Relaxed point defects in CuNa3Nb4La8O24 (P-1)

Each is one defect in a periodic cell, named by the atoms that it adds and removes. Nearby atoms may have rearranged, and its site needn't be the most stable one. Unless it was free, the lattice is the bulk crystal's, which may come from another functional.

Nb in place of one Cu atom (CuLa16Na6Nb9O48, charge +4), relaxed in r2SCAN:
80
Lattice="7.8434 -8.205 0.0141 8.1608 0.0883 -8.0744 0.4901 8.1472 8.0919" pbc="T T T"
O 8.396 -0.433 -6.118
La 14.312 -5.874 -5.97
La 10.492 -1.792 -5.998
O 12.315 -4.672 -5.911
O 12.686 -2.163 -4.584
O 8.734 1.919 -4.502
O 10.228 -3.566 -4.389
O 6.297 0.524 -4.439
Na 8.002 -4.06 -4.029
Nb 12.137 -4.003 -4.019
Na 4.081 0.044 -4.038
Nb 8.173 0.094 -3.948
O 10.062 -0.469 -3.688
O 14.033 -4.513 -3.613
O 7.591 -1.812 -3.633
O 11.631 -5.914 -3.521
La 9.847 -6.402 -2.101
O 11.926 -3.366 -2.141
La 9.864 -2.238 -2.103
O 7.978 0.623 -2.076
La 5.804 -2.306 -2.031
La 14.154 -2.339 -1.967
La 10.192 1.844 -1.978
La 5.916 1.945 -2.046
O 8.705 -4.367 -1.851
O 13.054 -0.264 -1.855
O 4.634 -0.25 -1.843
O 9.1 3.94 -1.848
O 6.156 -4.543 -0.555
O 6.599 3.762 -0.573
O 10.455 -0.436 -0.511
O 7.666 -2.169 -0.39
O 1.941 -0.387 -0.398
O 3.709 1.925 -0.421
O 12.078 1.901 -0.425
O 8.203 6.273 -0.371
Nb 7.842 -8.204 0.015
Na 3.922 -4.103 0.007
Nb 7.998 -4.045 -0.021
Cu 8.244 0.014 0.008
Nb 12.278 -0.043 -0.049
Na 4.326 4.115 0.007
Nb 4.215 0.075 0.08
Nb 8.497 4.072 0.053
O 8.291 -6.24 0.411
O 14.556 0.415 0.44
O 8.829 2.198 0.422
O 4.416 -1.871 0.455
O 12.783 -1.895 0.456
O 6.04 0.464 0.544
O 9.896 -3.733 0.604
O 10.339 4.577 0.585
O 7.393 -3.907 1.879
O 3.447 0.293 1.89
O 11.858 0.281 1.875
O 7.791 4.395 1.884
La 6.299 -1.817 2.003
La 2.343 2.368 2.002
La 10.585 -1.92 2.076
O 8.518 -0.593 2.108
La 6.63 2.269 2.133
La 10.692 2.339 2.064
La 6.648 6.429 2.13
O 4.57 3.398 2.171
O 2.461 4.544 3.645
O 4.865 5.946 3.551
O 6.436 0.505 3.726
O 8.906 1.841 3.667
Nb 8.325 -0.067 3.976
Nb 4.355 4.035 4.049
Na 8.089 -4.129 4.06
Na 4.169 -0.032 4.054
O 6.266 3.597 4.42
O 7.764 -1.885 4.542
O 10.198 -0.488 4.481
O 3.812 2.192 4.614
O 4.181 4.702 5.942
La 6.004 1.821 6.033
La 2.185 5.906 6.005
O 8.099 0.464 6.163

Nb in place of one Cu atom (CuLa16Na6Nb9O48, charge +3, atomic moments summing to 0.9 μB), loosely relaxed in r2SCAN:
80
Lattice="7.8434 -8.205 0.0141 8.1608 0.0883 -8.0744 0.4901 8.1472 8.0919" pbc="T T T"
La 14.318 -5.873 -5.967
La 10.497 -1.789 -6.01
O 8.405 -0.459 -6.042
O 12.317 -4.684 -5.906
O 12.691 -2.171 -4.582
O 8.749 1.929 -4.493
O 10.227 -3.56 -4.397
O 6.299 0.535 -4.428
Na 8.003 -4.058 -4.03
Nb 12.128 -4.012 -4.013
Na 4.081 0.043 -4.036
Nb 8.19 0.076 -3.995
O 10.073 -0.476 -3.677
O 14.029 -4.52 -3.612
O 7.589 -1.816 -3.604
O 11.618 -5.911 -3.504
La 9.821 -6.391 -2.07
O 11.918 -3.357 -2.14
La 9.843 -2.231 -2.082
O 7.987 0.629 -2.093
La 5.931 1.927 -2.058
La 5.823 -2.316 -2.008
La 14.147 -2.338 -1.972
La 10.168 1.842 -1.975
O 8.709 -4.336 -1.872
O 13.041 -0.261 -1.857
O 9.107 3.924 -1.858
O 4.641 -0.254 -1.843
O 6.593 3.743 -0.575
O 6.154 -4.536 -0.549
O 10.453 -0.439 -0.495
O 7.665 -2.175 -0.389
O 1.938 -0.422 -0.377
O 3.699 1.919 -0.414
O 12.072 1.899 -0.424
O 8.167 6.183 -0.334
Na 3.922 -4.103 0.007
Nb 8.017 -4.088 -0.01
Nb 0.001 -0.001 0.001
Cu 8.241 0.013 0.007
Nb 12.278 -0.041 -0.043
Na 4.326 4.117 0.009
Nb 8.48 4.117 0.042
Nb 4.216 0.072 0.077
O 8.326 -6.152 0.368
O 12.796 -1.889 0.449
O 14.558 0.452 0.411
O 8.828 2.206 0.423
O 4.425 -1.87 0.454
O 6.042 0.469 0.528
O 9.903 -3.713 0.607
O 10.342 4.568 0.582
O 7.387 -3.894 1.891
O 3.456 0.293 1.892
O 11.855 0.284 1.877
O 7.786 4.365 1.904
La 6.325 -1.811 2.004
La 10.671 2.345 2.037
La 2.349 2.367 2.005
La 10.567 -1.899 2.085
O 8.51 -0.601 2.127
La 6.65 2.26 2.118
La 6.675 6.421 2.103
O 4.577 3.389 2.172
O 4.877 5.942 3.535
O 8.909 1.846 3.638
O 2.467 4.551 3.645
O 6.423 0.507 3.712
Nb 8.305 -0.046 4.024
Nb 4.369 4.042 4.047
Na 0.247 4.075 4.046
Na 4.168 -0.03 4.054
O 6.27 3.593 4.428
O 7.749 -1.898 4.529
O 10.196 -0.501 4.468
O 3.803 2.202 4.612
O 4.178 4.715 5.939
La 6 1.824 6.037
La 2.176 5.901 6.006
O 8.089 0.491 6.078
